Relaxed structures from a DFT study of CH2 adsorbed on hydroxylated anatase TiO2(001), with 4.7 terminal OH per nm²

They can include metastable forms and reference structures, such as a clean host or a free molecule. Learned potentials proposed many of the starting structures, and made any amorphous part.

A slab (CH14O78Ti36), relaxed in r2SCAN+rVV10 with the first 63 atoms held:
129
Lattice="11.3252 0 0 0 11.3252 0 0 0 29" pbc="T T F"
H 8.209 0.358 5
H 1.219 0.565 5.51
H 5.074 3.08 5.616
O 7.602 0.597 5.709
H 11.316 2.146 5.725
O 0.296 0.587 5.818
O 3.492 0.589 5.821
H 3.692 1.567 5.768
H 7.426 2.144 5.76
O 11.254 3.138 5.788
O 4.137 3.077 5.883
O 7.269 3.125 5.881
O 0.017 5.879 6.621
O 3.733 5.895 6.627
O 7.56 5.909 6.598
O 11.28 9.149 6.622
O 3.805 9.166 6.598
O 7.571 9.197 6.658
Ti 11.31 4.165 7.205
Ti 3.755 10.856 7.22
Ti 7.536 10.867 7.233
Ti 3.772 4.221 7.28
Ti 7.527 4.213 7.252
Ti 11.322 10.812 7.269
Ti -0.001 7.499 7.414
Ti 3.772 7.538 7.405
Ti 7.549 7.511 7.417
O 9.453 11.131 7.65
O 5.666 11.151 7.643
O 1.909 3.917 7.657
O 9.411 4.004 7.693
O 5.644 4.198 7.778
O 5.663 7.532 7.775
O 9.434 7.519 7.785
O 1.884 7.566 7.78
O 1.871 10.9 7.752
O 3.765 3.738 9.233
O 7.541 3.722 9.218
O 11.323 3.737 9.187
O 7.551 11.246 9.197
O 11.315 11.25 9.237
O 3.781 11.277 9.204
O 3.774 7.502 9.328
O 7.546 7.479 9.333
O 11.324 7.494 9.337
Ti 1.874 3.714 9.639
Ti 9.431 3.734 9.633
Ti 5.655 11.305 9.639
Ti 9.438 11.298 9.65
Ti 5.659 3.75 9.663
Ti 1.887 7.501 9.727
Ti 5.658 7.518 9.728
Ti 9.437 7.51 9.728
Ti 1.89 11.271 9.658
O 1.877 1.839 10.058
O 5.665 1.846 10.059
O 9.434 1.844 10.06
O 1.883 5.615 10.093
O 5.657 5.631 10.125
O 9.435 5.617 10.103
O 1.894 9.389 10.119
O 5.66 9.404 10.093
O 9.427 9.398 10.096
O 5.643 11.285 11.611
O 9.466 11.297 11.641
O 1.902 3.723 11.659
O 5.665 3.723 11.695
O 9.394 3.723 11.663
O 1.905 7.504 11.666
O 5.653 7.519 11.699
O 9.421 7.497 11.693
O 1.858 11.296 11.664
Ti 1.833 9.411 12.047
Ti 5.658 9.411 12.04
Ti 9.488 9.409 12.042
Ti 5.649 1.827 12.081
Ti 1.882 1.864 12.101
Ti 9.428 1.862 12.089
Ti 1.896 5.612 12.076
Ti 5.665 5.591 12.118
Ti 9.411 5.591 12.107
O 0.001 9.315 12.397
O 3.761 9.41 12.449
O 7.557 9.406 12.432
O 3.757 1.817 12.525
O 7.55 1.782 12.495
O 11.313 1.85 12.534
O -0.001 5.529 12.509
O 3.778 5.607 12.536
O 7.531 5.621 12.57
O 5.665 1.516 13.987
O 1.885 6.069 13.974
O 1.851 9.468 14.017
O 5.664 9.497 13.994
O 9.468 9.505 13.998
O 1.879 1.847 14.102
O 9.406 1.837 14.092
O 5.63 5.832 14.117
O 9.449 5.8 14.057
Ti 7.565 9.442 14.328
Ti 3.771 9.468 14.343
Ti 0.01 5.959 14.443
Ti 7.545 1.441 14.475
Ti 3.782 1.472 14.52
Ti 11.322 1.594 14.523
Ti 3.769 6.131 14.472
Ti 0.008 9.544 14.484
Ti 7.554 6.075 14.552
O 11.2 7.675 15.132
O 3.779 7.813 15.112
O 7.582 7.799 15.097
O 3.716 11.112 15.135
O 7.6 11.105 15.116
O 11.286 11.285 15.091
O 0.296 4.91 15.816
O 4.079 2.519 15.932
O 7.193 2.547 15.911
O 3.4 5.002 15.881
H 3.878 3.495 15.989
O 7.599 5.094 16.007
H 0.092 3.949 16.094
H 7.526 4.101 16.057
H 2.45 4.946 16.09
H 6.254 2.532 16.176
O 11.249 2.51 16.155
C 0.18 8.492 16.254
H 1.164 8.28 16.67
H 10.829 2.114 16.924
H 10.69 8.492 16.976

A slab (CH14O78Ti36), relaxed in r2SCAN+rVV10 with the first 63 atoms held:
129
Lattice="11.3252 0 0 0 11.3252 0 0 0 29" pbc="T T F"
H 8.209 0.358 5
H 1.219 0.565 5.51
H 5.074 3.08 5.616
O 7.602 0.597 5.709
H 11.316 2.146 5.725
O 0.296 0.587 5.818
O 3.492 0.589 5.821
H 3.692 1.567 5.768
H 7.426 2.144 5.76
O 11.254 3.138 5.788
O 4.137 3.077 5.883
O 7.269 3.125 5.881
O 0.017 5.879 6.621
O 3.733 5.895 6.627
O 7.56 5.909 6.598
O 11.28 9.149 6.622
O 3.805 9.166 6.598
O 7.571 9.197 6.658
Ti 11.31 4.165 7.205
Ti 3.755 10.856 7.22
Ti 7.536 10.867 7.233
Ti 3.772 4.221 7.28
Ti 7.527 4.213 7.252
Ti 11.322 10.812 7.269
Ti -0.001 7.499 7.414
Ti 3.772 7.538 7.405
Ti 7.549 7.511 7.417
O 9.453 11.131 7.65
O 5.666 11.151 7.643
O 1.909 3.917 7.657
O 9.411 4.004 7.693
O 5.644 4.198 7.778
O 5.663 7.532 7.775
O 9.434 7.519 7.785
O 1.884 7.566 7.78
O 1.871 10.9 7.752
O 3.765 3.738 9.233
O 7.541 3.722 9.218
O 11.323 3.737 9.187
O 7.551 11.246 9.197
O 11.315 11.25 9.237
O 3.781 11.277 9.204
O 3.774 7.502 9.328
O 7.546 7.479 9.333
O 11.324 7.494 9.337
Ti 1.874 3.714 9.639
Ti 9.431 3.734 9.633
Ti 5.655 11.305 9.639
Ti 9.438 11.298 9.65
Ti 5.659 3.75 9.663
Ti 1.887 7.501 9.727
Ti 5.658 7.518 9.728
Ti 9.437 7.51 9.728
Ti 1.89 11.271 9.658
O 1.877 1.839 10.058
O 5.665 1.846 10.059
O 9.434 1.844 10.06
O 1.883 5.615 10.093
O 5.657 5.631 10.125
O 9.435 5.617 10.103
O 1.894 9.389 10.119
O 5.66 9.404 10.093
O 9.427 9.398 10.096
O 5.643 11.285 11.611
O 9.464 11.297 11.641
O 1.901 3.723 11.659
O 5.664 3.723 11.695
O 9.393 3.723 11.663
O 1.902 7.504 11.667
O 5.652 7.519 11.699
O 9.42 7.497 11.694
O 1.857 11.296 11.664
Ti 1.831 9.41 12.047
Ti 5.656 9.411 12.04
Ti 9.486 9.409 12.041
Ti 5.648 1.827 12.081
Ti 1.882 1.864 12.1
Ti 9.428 1.862 12.089
Ti 1.896 5.611 12.077
Ti 5.665 5.591 12.118
Ti 9.41 5.591 12.107
O 11.324 9.318 12.396
O 3.759 9.411 12.449
O 7.555 9.406 12.432
O 3.757 1.817 12.524
O 7.549 1.782 12.496
O 11.312 1.851 12.534
O 11.324 5.529 12.509
O 3.778 5.608 12.535
O 7.53 5.622 12.57
O 5.664 1.513 13.986
O 1.886 6.06 13.976
O 1.848 9.467 14.019
O 5.663 9.496 13.995
O 9.466 9.507 13.998
O 1.879 1.847 14.101
O 9.405 1.838 14.093
O 5.63 5.83 14.117
O 9.447 5.797 14.057
Ti 7.563 9.443 14.328
Ti 3.768 9.467 14.344
Ti 0.009 5.956 14.444
Ti 7.545 1.442 14.475
Ti 3.782 1.471 14.519
Ti 11.322 1.596 14.523
Ti 3.77 6.13 14.473
Ti 0.005 9.547 14.483
Ti 7.553 6.075 14.553
O 11.202 7.674 15.125
O 3.778 7.811 15.111
O 7.583 7.799 15.096
O 3.715 11.111 15.135
O 7.599 11.106 15.116
O 11.287 11.288 15.091
O 0.29 4.912 15.822
O 4.081 2.518 15.931
O 7.189 2.549 15.91
O 3.404 5 15.884
H 3.881 3.494 15.989
O 7.596 5.095 16.009
H 0.091 3.951 16.099
H 7.523 4.102 16.059
H 2.455 4.945 16.096
H 6.249 2.534 16.172
O 11.254 2.51 16.157
C 0.139 8.495 16.255
H 1.112 8.291 16.7
H 10.839 2.109 16.926
H 10.629 8.487 16.954

A slab (CH14O78Ti36), relaxed in r2SCAN+rVV10 with the first 63 atoms held:
129
Lattice="11.3252 0 0 0 11.3252 0 0 0 29" pbc="T T F"
H 8.209 0.358 5
H 1.219 0.565 5.51
H 5.074 3.08 5.616
O 7.602 0.597 5.709
H 11.316 2.146 5.725
O 0.296 0.587 5.818
O 3.492 0.589 5.821
H 3.692 1.567 5.768
H 7.426 2.144 5.76
O 11.254 3.138 5.788
O 4.137 3.077 5.883
O 7.269 3.125 5.881
O 0.017 5.879 6.621
O 3.733 5.895 6.627
O 7.56 5.909 6.598
O 11.28 9.149 6.622
O 3.805 9.166 6.598
O 7.571 9.197 6.658
Ti 11.31 4.165 7.205
Ti 3.755 10.856 7.22
Ti 7.536 10.867 7.233
Ti 3.772 4.221 7.28
Ti 7.527 4.213 7.252
Ti 11.322 10.812 7.269
Ti -0.001 7.499 7.414
Ti 3.772 7.538 7.405
Ti 7.549 7.511 7.417
O 9.453 11.131 7.65
O 5.666 11.151 7.643
O 1.909 3.917 7.657
O 9.411 4.004 7.693
O 5.644 4.198 7.778
O 5.663 7.532 7.775
O 9.434 7.519 7.785
O 1.884 7.566 7.78
O 1.871 10.9 7.752
O 3.765 3.738 9.233
O 7.541 3.722 9.218
O 11.323 3.737 9.187
O 7.551 11.246 9.197
O 11.315 11.25 9.237
O 3.781 11.277 9.204
O 3.774 7.502 9.328
O 7.546 7.479 9.333
O 11.324 7.494 9.337
Ti 1.874 3.714 9.639
Ti 9.431 3.734 9.633
Ti 5.655 11.305 9.639
Ti 9.438 11.298 9.65
Ti 5.659 3.75 9.663
Ti 1.887 7.501 9.727
Ti 5.658 7.518 9.728
Ti 9.437 7.51 9.728
Ti 1.89 11.271 9.658
O 1.877 1.839 10.058
O 5.665 1.846 10.059
O 9.434 1.844 10.06
O 1.883 5.615 10.093
O 5.657 5.631 10.125
O 9.435 5.617 10.103
O 1.894 9.389 10.119
O 5.66 9.404 10.093
O 9.427 9.398 10.096
O 5.641 11.285 11.611
O 9.464 11.297 11.641
O 1.901 3.723 11.658
O 5.663 3.723 11.695
O 9.392 3.723 11.663
O 1.903 7.504 11.667
O 5.651 7.519 11.699
O 9.418 7.497 11.693
O 1.856 11.296 11.664
Ti 1.83 9.41 12.047
Ti 5.655 9.411 12.04
Ti 9.485 9.409 12.041
Ti 5.647 1.827 12.081
Ti 1.881 1.864 12.1
Ti 9.427 1.862 12.089
Ti 1.895 5.611 12.077
Ti 5.664 5.591 12.118
Ti 9.41 5.591 12.107
O 11.323 9.315 12.395
O 3.759 9.41 12.449
O 7.554 9.406 12.432
O 3.755 1.816 12.524
O 7.548 1.781 12.495
O 11.312 1.851 12.534
O 11.323 5.53 12.509
O 3.778 5.607 12.535
O 7.529 5.621 12.57
O 5.663 1.517 13.987
O 1.886 6.06 13.974
O 1.847 9.47 14.02
O 5.662 9.497 13.995
O 9.465 9.509 13.998
O 9.404 1.838 14.092
O 1.878 1.85 14.101
O 5.63 5.833 14.117
O 9.447 5.798 14.057
Ti 7.561 9.444 14.328
Ti 3.767 9.469 14.343
Ti 0.009 5.959 14.444
Ti 7.544 1.442 14.475
Ti 3.78 1.473 14.52
Ti 11.321 1.598 14.523
Ti 3.769 6.131 14.473
Ti 0.002 9.549 14.483
Ti 7.553 6.075 14.552
O 11.206 7.676 15.124
O 3.776 7.812 15.11
O 7.583 7.8 15.096
O 3.715 11.113 15.135
O 7.597 11.107 15.116
O 11.288 11.29 15.091
O 0.289 4.915 15.822
O 4.079 2.519 15.932
O 7.191 2.549 15.911
O 3.405 5.003 15.885
H 3.879 3.495 15.991
O 7.597 5.095 16.008
H 0.087 3.954 16.097
H 7.524 4.102 16.057
H 2.456 4.951 16.099
H 6.253 2.533 16.175
O 11.245 2.515 16.155
C 0.121 8.499 16.257
H 1.09 8.305 16.715
H 10.82 2.119 16.921
H 10.602 8.484 16.945

A slab (CH14O78Ti36), relaxed in r2SCAN+rVV10 with the first 63 atoms held:
129
Lattice="11.3252 0 0 0 11.3252 0 0 0 29" pbc="T T F"
H 8.209 0.358 5
H 1.219 0.565 5.51
H 5.074 3.08 5.616
O 7.602 0.597 5.709
H 11.316 2.146 5.725
O 0.296 0.587 5.818
O 3.492 0.589 5.821
H 3.692 1.567 5.768
H 7.426 2.144 5.76
O 11.254 3.138 5.788
O 4.137 3.077 5.883
O 7.269 3.125 5.881
O 0.017 5.879 6.621
O 3.733 5.895 6.627
O 7.56 5.909 6.598
O 11.28 9.149 6.622
O 3.805 9.166 6.598
O 7.571 9.197 6.658
Ti 11.31 4.165 7.205
Ti 3.755 10.856 7.22
Ti 7.536 10.867 7.233
Ti 3.772 4.221 7.28
Ti 7.527 4.213 7.252
Ti 11.322 10.812 7.269
Ti -0.001 7.499 7.414
Ti 3.772 7.538 7.405
Ti 7.549 7.511 7.417
O 9.453 11.131 7.65
O 5.666 11.151 7.643
O 1.909 3.917 7.657
O 9.411 4.004 7.693
O 5.644 4.198 7.778
O 5.663 7.532 7.775
O 9.434 7.519 7.785
O 1.884 7.566 7.78
O 1.871 10.9 7.752
O 3.765 3.738 9.233
O 7.541 3.722 9.218
O 11.323 3.737 9.187
O 7.551 11.246 9.197
O 11.315 11.25 9.237
O 3.781 11.277 9.204
O 3.774 7.502 9.328
O 7.546 7.479 9.333
O 11.324 7.494 9.337
Ti 1.874 3.714 9.639
Ti 9.431 3.734 9.633
Ti 5.655 11.305 9.639
Ti 9.438 11.298 9.65
Ti 5.659 3.75 9.663
Ti 1.887 7.501 9.727
Ti 5.658 7.518 9.728
Ti 9.437 7.51 9.728
Ti 1.89 11.271 9.658
O 1.877 1.839 10.058
O 5.665 1.846 10.059
O 9.434 1.844 10.06
O 1.883 5.615 10.093
O 5.657 5.631 10.125
O 9.435 5.617 10.103
O 1.894 9.389 10.119
O 5.66 9.404 10.093
O 9.427 9.398 10.096
O 5.677 11.3 11.633
O 9.428 11.28 11.599
O 1.906 3.727 11.669
O 5.628 3.726 11.691
O 9.432 3.72 11.684
O 1.858 7.515 11.662
O 5.682 7.517 11.698
O 9.424 7.505 11.695
O 1.869 11.294 11.661
Ti 1.868 9.419 12.039
Ti 5.687 9.418 12.036
Ti 9.42 9.4 12.04
Ti 9.416 1.825 12.077
Ti 1.866 1.874 12.087
Ti 5.701 1.85 12.108
Ti 1.859 5.626 12.086
Ti 5.675 5.598 12.123
Ti 9.422 5.577 12.13
O 3.772 9.393 12.417
O 7.551 9.434 12.448
O 11.314 9.408 12.442
O 0.01 1.84 12.513
O 3.759 1.758 12.525
O 7.546 1.874 12.512
O 3.769 5.648 12.521
O 11.316 5.591 12.536
O 7.536 5.612 12.583
O 9.46 1.315 13.935
O 1.883 6.081 13.967
O 1.89 9.373 13.988
O 5.651 9.433 13.977
O 9.435 9.445 13.997
O 5.644 1.661 14.078
O 1.879 1.803 14.117
O 5.611 5.762 14.117
O 9.455 5.815 14.091
Ti 3.775 9.391 14.312
Ti 3.77 1.421 14.433
Ti 3.759 6.078 14.445
Ti 7.548 9.41 14.405
Ti 11.313 9.406 14.365
Ti 7.588 1.382 14.55
Ti 11.3 1.401 14.47
Ti 0.004 6.085 14.509
Ti 7.546 6.031 14.583
O 3.816 7.747 15.099
O 0.091 11.063 15.135
O 3.744 11.097 15.052
O 7.522 7.746 15.154
O 11.293 7.774 15.155
O 7.496 10.986 15.254
O 7.902 2.498 15.769
O 10.828 2.563 15.812
O 3.284 4.862 15.818
H 0.031 4.04 15.941
O 0.365 4.982 15.873
O 3.852 2.525 16.043
H 9.861 2.589 15.991
H 3.61 3.579 15.965
H 7.702 3.975 15.964
H 2.316 4.906 15.991
O 7.555 4.983 15.982
H 5.697 2.946 16.913
H 5.129 1.267 17.07
C 4.829 2.313 17.088
H 4.358 2.548 18.042
